Relaxed structures: Fm-3m LaTe(100) on P4/mmm CoPt(101)

4 cells of LaTe(100) on 7 of CoPt(101), with [011] along [10-1]; the film is strained by +2.3% and +0.0% in the plane and +0.0% along its normal. The learned potential PET-MAD placed the film on the substrate, for up to three pairs of terminations. DFT then relaxed up to 6 Å on each side of the interface, with the rest of the substrate held and the rest of the film rigid, and the same atoms of each slab alone.

The interface (42 Co, 16 La, 42 Pt and 16 Te atoms), relaxed in r2SCAN+rVV10:
116
Lattice="0 4.573 0 -18.7032 0 0 0 0 38.4" pbc="T T F"
Co -16.031 1.34 7.549
Co -13.359 1.34 7.549
Co -10.688 1.34 7.549
Co -8.016 1.34 7.549
Co -5.344 1.34 7.549
Co -2.672 1.34 7.549
Co 0 1.34 7.549
Pt -17.367 3.627 7.549
Pt -14.695 3.627 7.549
Pt -12.024 3.627 7.549
Pt -9.352 3.627 7.549
Pt -6.68 3.627 7.549
Pt -4.008 3.627 7.549
Pt -1.336 3.627 7.549
Pt -17.367 0.615 9.717
Pt -14.695 0.615 9.717
Pt -12.024 0.615 9.717
Pt -9.352 0.615 9.717
Pt -6.68 0.615 9.717
Pt -4.008 0.615 9.717
Pt -1.336 0.615 9.717
Co -16.031 2.901 9.717
Co -13.359 2.901 9.717
Co -10.688 2.901 9.717
Co -8.016 2.901 9.717
Co -5.344 2.901 9.717
Co -2.672 2.901 9.717
Co 0 2.901 9.717
Pt -17.367 2.176 11.886
Pt -14.695 2.176 11.886
Pt -12.024 2.176 11.886
Pt -9.352 2.176 11.886
Pt -6.68 2.176 11.886
Pt -4.008 2.176 11.886
Pt -1.336 2.176 11.886
Co -16.031 4.463 11.886
Co -13.359 4.463 11.886
Co -10.688 4.463 11.886
Co -8.016 4.463 11.886
Co -5.344 4.463 11.886
Co -2.672 4.463 11.886
Co 0 4.463 11.886
Co -18.698 1.427 14.022
Co -16.038 1.427 14.022
Co -13.357 1.418 14.021
Co -10.685 1.429 14.035
Co -8.024 1.425 14.039
Co -5.345 1.424 14.028
Co -2.667 1.413 14.021
Pt -17.367 3.719 14.043
Pt -14.696 3.73 14.063
Pt -12.024 3.717 14.055
Pt -9.348 3.73 14.056
Pt -6.684 3.725 14.063
Pt -4.006 3.712 14.061
Pt -1.337 3.725 14.061
Pt -17.366 0.701 16.2
Pt -12.035 0.724 16.201
Pt -9.373 0.73 16.221
Pt -6.668 0.732 16.217
Pt -4.002 0.723 16.2
Pt -14.706 0.767 16.2
Pt -1.321 0.753 16.203
Co -18.696 2.969 16.198
Co -16.04 2.973 16.194
Co -13.39 2.976 16.221
Co -10.695 2.979 16.204
Co -8.03 2.967 16.249
Co -5.343 2.991 16.203
Co -2.634 2.973 16.239
Co -15.952 4.389 18.241
Co -13.385 4.435 18.201
Co -8.014 4.495 18.188
Co -2.663 4.457 18.195
Co -0.069 4.414 18.267
Co -10.684 4.498 18.341
Pt -17.37 2.273 18.372
Pt -12.03 2.289 18.407
Pt -4.012 2.281 18.425
Co -5.339 4.518 18.363
Pt -9.364 2.26 18.515
Pt -6.678 2.277 18.497
Pt -14.698 2.124 18.585
Pt -1.338 2.163 18.561
La -17.267 0.71 20.764
La -12.617 0.693 20.787
La -7.925 0.683 20.82
La -3.223 0.686 20.802
Te -10.256 2.985 21.114
Te -5.582 2.982 21.093
Te -14.944 2.999 21.183
Te -0.896 2.995 21.167
Te -17.271 0.611 24.235
Te -12.586 0.613 24.237
Te -7.915 0.616 24.24
Te -3.249 0.614 24.238
La -14.926 2.893 24.343
La -10.245 2.9 24.317
La -5.586 2.902 24.308
La -0.912 2.895 24.338
Te -14.93 2.902 27.461
Te -10.254 2.902 27.461
Te -5.578 2.902 27.461
Te -0.902 2.902 27.461
La -17.268 0.614 27.601
La -12.592 0.614 27.601
La -7.917 0.614 27.601
La -3.241 0.614 27.601
La -14.926 2.9 30.529
La -10.25 2.9 30.529
La -5.574 2.9 30.529
La -0.899 2.9 30.529
Te -17.264 0.612 30.92
Te -12.588 0.612 30.92
Te -7.912 0.612 30.92
Te -3.236 0.612 30.92

The strained slab of Fm-3m LaTe(100) alone (16 La and 16 Te atoms), relaxed in r2SCAN+rVV10:
32
Lattice="0 4.573 0 -18.7032 0 0 0 0 23.04" pbc="T T F"
Te -14.927 2.923 6.518
Te -10.251 2.923 6.518
Te -5.575 2.923 6.518
Te -0.899 2.923 6.518
La -17.265 0.638 6.934
La -12.589 0.638 6.934
La -7.913 0.638 6.934
La -3.237 0.638 6.934
La -14.93 2.926 9.818
La -10.254 2.926 9.818
La -5.578 2.926 9.818
La -0.902 2.926 9.818
Te -17.266 0.639 10.022
Te -12.59 0.639 10.022
Te -7.914 0.639 10.022
Te -3.238 0.639 10.022
Te -14.921 2.932 13.063
Te -10.245 2.932 13.063
Te -5.57 2.932 13.063
Te -0.894 2.932 13.063
La -17.26 0.644 13.203
La -12.584 0.644 13.203
La -7.908 0.644 13.203
La -3.232 0.644 13.203
La -14.918 2.93 16.131
La -10.242 2.93 16.131
La -5.566 2.93 16.131
La -0.89 2.93 16.131
Te -17.255 0.642 16.522
Te -12.579 0.642 16.522
Te -7.904 0.642 16.522
Te -3.228 0.642 16.522
